Relaxed point defects in GeCd2TeSe3 (P1)

Each is one defect in a periodic cell, named by the atoms that it adds and removes. Nearby atoms may have rearranged, and its site needn't be the most stable one. Unless it was free, the lattice is the bulk crystal's, which may come from another functional.

Cd in place of one Te atom (Cd15Ge7Se21Te6, charge -2), loosely relaxed in r2SCAN+rVV10:
49
Lattice="8.7115 3.0302 5.805 -2.8671 8.8335 5.8817 -0.0411 -5.7362 11.5089" pbc="T T T"
Cd 1.874 0.725 1.874
Cd 0.508 3.037 2.684
Se 4.089 1.543 4.307
Se 1.888 4.529 4.427
Cd 0.006 0.208 5.626
Cd 0.012 5.848 5.78
Ge 2.933 2.947 5.859
Ge -2.679 8.621 5.897
Se 7.088 1.796 7.084
Se 1.458 1.761 7.285
Se 1.315 7.697 7.301
Te -1.379 4.121 7.499
Te 4.473 4.203 7.508
Cd 2.987 0.081 8.716
Cd 2.72 5.965 8.882
Se -1.346 7.872 9.715
Se 7.141 4.77 9.951
Se 1.194 -1.349 10.116
Se -1.164 1.606 10.127
Se 4.742 1.585 10.087
Se 4.572 7.451 10.097
Se 1.126 4.379 10.175
Cd 2.972 3.044 11.489
Ge 5.834 6.011 11.52
Ge -0.012 0.102 11.561
Ge 5.869 0.099 11.574
Ge -0.292 5.947 11.59
Cd 2.855 8.791 11.674
Cd 2.65 -2.754 11.937
Se 4.398 4.762 12.969
Se 4.432 -1.028 13.082
Te 1.639 1.215 13.215
Te 7.498 1.352 13.165
Te 1.565 6.946 13.292
Se -1.455 4.605 13.365
Cd 5.825 3.16 14.534
Cd 5.683 9.139 14.536
Cd 5.879 -2.692 14.564
Cd 0.005 2.956 14.702
Se -1.808 1.321 15.75
Se 7.641 -1.296 15.903
Se 4.051 1.701 15.917
Se 4.189 7.468 15.999
Se 1.539 4.644 16.109
Cd 5.897 0.164 17.286
Ge 2.828 3.15 17.4
Cd 5.929 6.11 17.533
Se 7.323 1.852 18.82
Te 4.491 4.182 19.059

Cd in place of one Te atom (Cd15Ge7Se21Te6, charge -4), relaxed in r2SCAN+rVV10:
49
Lattice="8.7115 3.0302 5.805 -2.8671 8.8335 5.8817 -0.0411 -5.7362 11.5089" pbc="T T T"
Cd 1.969 0.691 1.839
Se 4.101 1.572 4.317
Se 1.937 4.591 4.417
Cd 0.061 0.246 5.337
Cd -0.089 5.692 5.769
Ge 2.934 2.988 5.853
Ge -2.765 8.672 5.988
Se 7.034 1.748 7.125
Se 1.41 1.764 7.182
Se 1.329 7.602 7.217
Te -1.516 3.973 7.391
Te 4.464 4.178 7.556
Cd 2.958 0.236 8.732
Cd 2.715 5.982 8.921
Se 7.513 4.807 9.494
Se -1.19 7.739 9.614
Se 1.24 -1.286 10.127
Se -1.141 1.634 10.1
Se 4.552 7.382 10.132
Se 4.676 1.696 10.206
Se 1.185 4.351 10.256
Ge 5.677 5.52 11.452
Ge -0.018 0.142 11.557
Ge 5.905 0.184 11.581
Ge -0.32 5.905 11.601
Cd 2.894 8.735 11.63
Cd 2.989 3.184 11.785
Cd 2.726 -2.752 11.923
Se 4.481 -0.969 13.078
Te 7.554 1.515 13.074
Te 1.604 1.199 13.271
Te 1.465 7.05 13.318
Se -1.501 4.556 13.392
Se 4.06 4.817 13.505
Cd 0.676 -2.64 14.028
Cd 5.76 9.064 14.428
Cd 5.787 3.205 14.515
Cd 5.876 -2.671 14.566
Cd -0.059 2.916 14.76
Se -1.891 1.35 15.843
Se 7.597 -1.253 15.936
Se 4.115 1.657 15.964
Se 4.176 7.532 16
Se 1.519 4.619 16.104
Cd 5.905 0.178 17.406
Ge 2.838 3.111 17.383
Cd 5.909 6.103 17.495
Se 7.366 1.898 18.836
Te 4.478 4.196 19.051

Cd in place of one Te atom (Cd15Ge7Se21Te6, charge +1, atomic moments summing to 0.6 μB), relaxed in r2SCAN+rVV10:
49
Lattice="8.7115 3.0302 5.805 -2.8671 8.8335 5.8817 -0.0411 -5.7362 11.5089" pbc="T T T"
Cd 2.087 0.672 2.244
Cd 0.225 2.839 2.93
Se 4.098 1.534 4.267
Se 1.816 4.47 4.311
Cd 0.001 5.864 5.706
Cd -0.043 0.095 5.799
Ge 2.884 2.961 5.797
Ge -2.643 8.776 6.032
Se 1.401 1.806 7.247
Se 7.198 1.865 7.243
Se 1.308 7.69 7.278
Te -1.342 4.088 7.44
Te 4.451 4.147 7.46
Cd 2.879 0.182 8.719
Cd 2.825 6.031 8.797
Se 7.006 4.511 10.039
Se 1.167 -1.389 10.082
Se -1.147 1.546 10.112
Se 4.662 1.609 10.102
Se 1.113 4.48 10.084
Se -1.312 7.412 10.114
Se 4.673 7.44 10.085
Cd 3.152 -2.52 11.374
Cd 2.934 3.082 11.543
Ge -0.019 0.054 11.595
Ge 5.785 0.132 11.602
Ge 5.808 5.938 11.561
Ge -0.002 5.957 11.57
Cd 3.059 8.933 11.606
Se -1.491 4.826 13.043
Se 4.319 4.803 13.036
Se 4.36 -1.034 13.141
Te 1.584 1.256 13.215
Te 1.586 7.134 13.222
Te 7.364 1.287 13.28
Cd -0.1 3.094 14.507
Cd 5.643 8.924 14.536
Cd 5.937 -2.662 14.566
Cd 5.731 3.168 14.578
Se -1.797 1.55 15.826
Se 4.016 1.635 15.944
Se 1.681 4.558 15.904
Se 7.682 -1.25 15.971
Se 3.999 7.436 16
Cd 5.879 0.196 17.322
Ge 2.856 3.125 17.398
Cd 5.872 6.072 17.386
Se 7.329 1.816 18.874
Te 4.515 4.203 19.054

Cd in place of one Ge atom (Cd15Ge6Se21Te7, charge -2), relaxed in r2SCAN+rVV10:
49
Lattice="8.7115 3.0302 5.805 -2.8671 8.8335 5.8817 -0.0411 -5.7362 11.5089" pbc="T T T"
Te 1.689 1.186 1.755
Cd 0.085 3.046 2.937
Se 4.15 1.46 4.4
Se 1.85 4.462 4.386
Cd 0.068 0.101 5.659
Ge 2.953 2.934 5.825
Cd 0.062 5.922 5.765
Se 1.448 1.763 7.251
Se 1.428 7.635 7.327
Se 7.1 1.755 7.512
Te -1.276 4.076 7.485
Te 4.521 4.144 7.483
Cd 2.898 0.13 8.752
Cd 2.915 6.025 8.795
Se 1.133 -1.377 10.047
Se -1.153 1.586 10.112
Se 4.66 1.602 10.095
Se 1.188 4.478 10.139
Se 6.992 4.58 10.082
Se -1.08 7.4 10.142
Se 4.664 7.47 10.2
Cd 2.893 -2.825 11.536
Ge -0.028 0.055 11.561
Ge 5.79 0.089 11.561
Cd 2.969 3.053 11.57
Ge -0.012 5.899 11.649
Ge 5.827 5.966 11.628
Cd 5.809 11.769 11.672
Cd 3.053 8.952 11.794
Se 4.299 -1.063 12.982
Te 7.413 1.339 13.137
Se -1.471 4.73 13.119
Se 4.347 4.784 13.076
Te 1.594 1.226 13.193
Te 1.588 7.041 13.308
Cd 5.744 -2.675 14.536
Cd -0.029 3.05 14.621
Cd 5.8 3.138 14.564
Cd 5.802 8.978 14.607
Se 7.45 -1.123 15.678
Se -1.67 1.396 15.724
Se 4.035 1.653 15.885
Se 1.752 4.582 15.897
Se 4.095 7.429 15.997
Cd 5.868 0.184 17.245
Ge 2.856 3.088 17.389
Cd 5.853 6.026 17.46
Se 7.198 1.926 18.796
Te 4.447 4.207 19.083

Cd in place of one Ge atom (Cd15Ge6Se21Te7, charge -1, atomic moments summing to 0.6 μB), relaxed in r2SCAN+rVV10:
49
Lattice="8.7115 3.0302 5.805 -2.8671 8.8335 5.8817 -0.0411 -5.7362 11.5089" pbc="T T T"
Te 1.672 1.173 1.719
Cd 0.1 3.06 3.026
Se 4.124 1.485 4.341
Se 1.866 4.489 4.4
Cd 0.063 0.091 5.682
Ge 2.947 2.933 5.827
Cd 0.058 5.917 5.787
Se 1.443 1.771 7.254
Se 1.401 7.664 7.335
Se 7.086 1.783 7.486
Te -1.301 4.09 7.489
Te 4.523 4.146 7.483
Cd 2.898 0.134 8.752
Cd 2.894 6.028 8.809
Se 1.151 -1.386 10.06
Se -1.142 1.572 10.116
Se 4.664 1.599 10.103
Se 1.176 4.468 10.129
Se 6.987 4.568 10.086
Se -1.11 7.397 10.137
Se 4.659 7.472 10.187
Cd 2.935 -2.789 11.531
Ge -0.016 0.051 11.571
Ge 5.782 0.087 11.575
Cd 2.966 3.058 11.569
Ge -0.014 5.897 11.634
Ge 5.818 5.97 11.627
Cd 5.809 11.664 11.601
Cd 3.036 8.946 11.768
Se 4.304 -1.053 13.031
Se -1.479 4.743 13.106
Se 4.341 4.787 13.075
Te 1.607 1.222 13.199
Te 7.405 1.329 13.162
Te 1.585 7.051 13.29
Cd 5.802 -2.659 14.538
Cd -0.023 3.067 14.592
Cd 5.791 3.147 14.571
Cd 5.756 8.971 14.629
Se 7.516 -1.099 15.702
Se -1.641 1.362 15.674
Se 4.03 1.652 15.896
Se 1.751 4.587 15.893
Se 4.066 7.419 16.006
Cd 5.866 0.187 17.244
Ge 2.854 3.099 17.391
Cd 5.858 6.025 17.448
Se 7.236 1.881 18.808
Te 4.467 4.197 19.08

Ge in place of one Se atom (Cd14Ge8Se20Te7, charge -2), relaxed in r2SCAN+rVV10:
49
Lattice="8.7115 3.0302 5.805 -2.8671 8.8335 5.8817 -0.0411 -5.7362 11.5089" pbc="T T T"
Te 1.551 1.103 1.697
Cd -0.104 3.063 2.88
Se 4.06 1.481 4.315
Se 1.739 4.378 4.359
Cd 0.035 0.035 5.717
Ge 2.868 2.89 5.842
Cd 0.124 5.973 5.833
Se 7.243 1.77 7.233
Se 1.397 1.709 7.277
Te -1.264 4.114 7.412
Se 1.431 7.676 7.383
Te 4.484 4.043 7.482
Cd 2.845 0.08 8.807
Cd 2.909 5.987 8.769
Se -1.148 1.618 10.009
Se 1.083 -1.358 10.094
Se 6.972 4.513 10.097
Se 4.706 7.497 10.069
Se 4.612 1.58 10.153
Se 1.251 4.425 10.2
Se -1.087 7.375 10.161
Cd 2.801 -2.711 11.563
Ge 5.809 0.088 11.583
Ge 5.818 6.002 11.564
Cd 2.994 8.885 11.594
Ge 0.065 0.261 11.71
Ge 0.019 5.866 11.653
Ge 5.86 11.79 11.671
Cd 2.976 3.013 11.77
Se 4.369 -1.112 13.046
Se 4.39 4.878 13.046
Se -1.429 4.661 13.092
Te 7.413 1.274 13.206
Te 1.606 7.1 13.278
Te 2.041 1.281 13.807
Cd 5.818 -2.791 14.486
Cd 0.148 3.174 14.64
Cd 5.761 3.196 14.613
Cd 5.843 8.972 14.604
Ge 4.022 1.649 15.664
Se 7.542 -1.3 15.851
Se -1.681 1.623 15.866
Se 4.094 7.488 15.938
Se 1.71 4.736 16.066
Cd 5.604 0.141 17.119
Ge 2.876 3.028 17.294
Cd 5.891 5.995 17.327
Se 7.119 1.83 18.632
Te 4.487 4.203 18.989

Ge in place of one Se atom (Cd14Ge8Se20Te7, charge -1, atomic moments summing to 0.6 μB), loosely relaxed in r2SCAN+rVV10:
49
Lattice="8.7115 3.0302 5.805 -2.8671 8.8335 5.8817 -0.0411 -5.7362 11.5089" pbc="T T T"
Te 1.551 1.089 1.701
Cd -0.062 3.026 2.947
Se 4.054 1.49 4.31
Se 1.759 4.425 4.368
Cd 0.053 0.05 5.731
Ge 2.894 2.919 5.833
Cd 0.098 5.947 5.861
Se 7.236 1.773 7.241
Se 1.417 1.747 7.276
Se 1.409 7.669 7.386
Te -1.272 4.091 7.469
Te 4.51 4.086 7.471
Cd 2.872 0.115 8.789
Cd 2.915 6.003 8.77
Se 1.138 -1.351 10.133
Se -1.132 1.572 10.103
Se 4.662 1.593 10.123
Se 6.967 4.511 10.129
Se 4.702 7.498 10.1
Se 1.224 4.446 10.166
Se -1.099 7.39 10.163
Cd 2.85 -2.748 11.602
Ge 5.804 0.083 11.581
Ge 0.009 5.882 11.647
Ge 5.825 6.012 11.592
Cd 2.979 8.894 11.606
Ge 0.048 0.147 11.715
Cd 3.02 3.09 11.651
Ge 5.856 11.777 11.674
Se 4.354 -1.08 13.065
Se -1.451 4.691 13.089
Se 4.378 4.882 13.069
Te 7.436 1.248 13.21
Te 1.598 7.092 13.283
Te 1.921 1.342 13.59
Cd 5.813 -2.793 14.474
Cd 5.824 3.181 14.508
Cd 5.826 8.976 14.617
Cd 0.076 3.186 14.651
Ge 3.992 1.616 15.605
Se 7.555 -1.311 15.838
Se -1.696 1.589 15.875
Se 1.706 4.708 16.042
Se 4.085 7.47 15.954
Cd 5.651 0.168 17.098
Ge 2.838 2.99 17.288
Cd 5.864 6.001 17.375
Se 7.15 1.831 18.713
Te 4.467 4.16 18.979

Ge in place of one Te atom (Cd14Ge8Se21Te6, charge -2), relaxed in r2SCAN+rVV10:
49
Lattice="8.7115 3.0302 5.805 -2.8671 8.8335 5.8817 -0.0411 -5.7362 11.5089" pbc="T T T"
Ge 0.15 0.089 0.196
Ge 1.725 0.888 1.878
Cd 0.211 2.789 2.75
Se 4.062 1.544 4.298
Se 1.738 4.462 4.352
Cd 0.054 0.116 5.606
Ge 2.882 2.984 5.801
Cd 0.014 5.931 5.771
Se 1.427 1.758 7.238
Se 7.197 1.821 7.228
Se 1.458 7.635 7.293
Te -1.33 4.096 7.481
Te 4.508 4.11 7.468
Cd 2.865 0.123 8.775
Cd 2.919 6.01 8.774
Se -1.064 7.561 9.971
Se 1.19 -1.419 10.141
Se -1.132 1.558 10.115
Se 4.652 1.605 10.099
Se 1.184 4.504 10.127
Se 6.962 4.606 10.089
Se 4.65 7.472 10.178
Ge -0.025 0.025 11.582
Ge 5.786 0.092 11.566
Cd 2.94 3.075 11.574
Ge 5.778 5.95 11.63
Ge -0.065 5.978 11.581
Cd 2.956 8.957 11.648
Cd 2.799 -3.088 11.792
Se 4.323 -1.103 12.98
Te 7.44 1.315 13.145
Se -1.453 4.736 13.109
Se 4.304 4.787 13.116
Te 1.567 1.242 13.22
Te 1.576 7.097 13.265
Cd 5.803 -2.671 14.521
Cd 5.818 3.137 14.536
Cd -0.02 3.095 14.64
Cd 5.808 9.08 14.563
Se 7.56 -1.258 15.871
Se -1.802 1.627 15.917
Se 4.103 1.61 15.89
Se 1.78 4.592 15.917
Se 4.131 7.508 15.947
Cd 5.908 0.201 17.336
Ge 2.898 3.072 17.354
Cd 5.879 6.068 17.41
Se 7.252 1.915 18.885
Te 4.487 4.226 19.039

Ge in place of one Te atom (Cd14Ge8Se21Te6, charge -1, atomic moments summing to 0.5 μB), loosely relaxed in r2SCAN+rVV10:
49
Lattice="8.7115 3.0302 5.805 -2.8671 8.8335 5.8817 -0.0411 -5.7362 11.5089" pbc="T T T"
Ge 1.651 1.172 1.684
Cd 0.116 2.806 3.003
Se 4.063 1.537 4.284
Se 1.761 4.461 4.353
Cd 0.041 0.088 5.738
Ge 2.901 2.967 5.806
Cd 0.032 5.918 5.784
Ge -2.699 8.835 6.002
Se 7.23 1.831 7.23
Se 1.436 1.785 7.265
Se 1.352 7.729 7.294
Te -1.335 4.093 7.474
Te 4.474 4.144 7.482
Cd 2.845 6.064 8.744
Cd 2.878 0.138 8.778
Se 1.203 -1.419 10.114
Se -1.136 1.525 10.12
Se 4.674 1.605 10.095
Se 1.166 4.5 10.108
Se 6.927 4.508 10.144
Se -1.121 7.492 10.098
Se 4.655 7.452 10.15
Cd 2.954 -2.995 11.626
Ge -0.002 0.007 11.586
Ge 5.793 0.096 11.577
Cd 2.947 3.069 11.558
Ge 5.765 5.946 11.636
Ge -0.016 5.956 11.591
Cd 2.989 8.972 11.619
Se 4.339 -1.098 13.003
Se -1.462 4.766 13.07
Se 4.295 4.785 13.11
Te 1.58 1.239 13.215
Te 7.408 1.279 13.218
Te 1.589 7.12 13.247
Cd 5.833 -2.676 14.526
Cd -0.008 3.117 14.585
Cd 5.776 3.126 14.56
Cd 5.789 9.044 14.592
Se 1.839 4.587 15.838
Se 7.603 -1.269 15.89
Se -1.763 1.594 15.866
Se 4.076 1.579 15.918
Se 4.105 7.49 15.957
Cd 5.912 0.185 17.343
Ge 2.878 3.076 17.348
Cd 5.879 6.048 17.393
Se 7.291 1.863 18.889
Te 4.486 4.207 19.033

Ge in place of one Cd atom (Cd13Ge8Se21Te7, charge +2), relaxed in r2SCAN+rVV10:
49
Lattice="8.7115 3.0302 5.805 -2.8671 8.8335 5.8817 -0.0411 -5.7362 11.5089" pbc="T T T"
Te 1.452 1.16 1.604
Cd -0.11 3.058 3.026
Se 4.221 1.61 4.183
Se 1.771 4.481 4.296
Cd 0.038 0.037 5.709
Ge 2.905 3.025 5.783
Cd 0.093 5.902 5.867
Se 1.479 1.756 7.172
Se 7.212 1.764 7.261
Se 1.428 7.671 7.378
Te -1.284 4.048 7.478
Te 4.516 4.079 7.484
Cd 2.873 0.122 8.738
Cd 2.905 5.987 8.819
Se 1.134 -1.414 10.087
Se -1.113 1.598 10.098
Se 1.176 4.458 10.131
Se 6.942 4.469 10.112
Se 4.73 7.432 10.115
Se 4.638 1.528 10.181
Se -1.069 7.446 10.151
Cd 2.91 -2.824 11.512
Ge -0.03 0.07 11.56
Ge 5.867 0.092 11.615
Cd 2.951 3.082 11.605
Ge 0.035 5.924 11.625
Ge 5.812 5.93 11.625
Cd 3.061 8.852 11.611
Ge 5.813 11.693 11.659
Se -1.408 4.768 13.13
Se 4.321 4.811 13.096
Se 4.407 -1.193 13.194
Te 1.622 1.159 13.221
Te 7.427 1.278 13.271
Te 1.623 7.116 13.269
Ge 5.78 -2.772 14.45
Cd 5.81 3.192 14.546
Cd 0.08 3.109 14.575
Cd 5.866 8.984 14.625
Se 7.361 -1.413 15.732
Se -1.698 1.572 15.869
Se 4.048 1.688 15.911
Se 1.807 4.628 15.94
Se 4.107 7.463 15.989
Cd 5.756 0.207 17.33
Ge 2.835 3.075 17.411
Cd 5.96 6.127 17.384
Se 7.118 1.984 18.782
Te 4.476 4.31 19.124
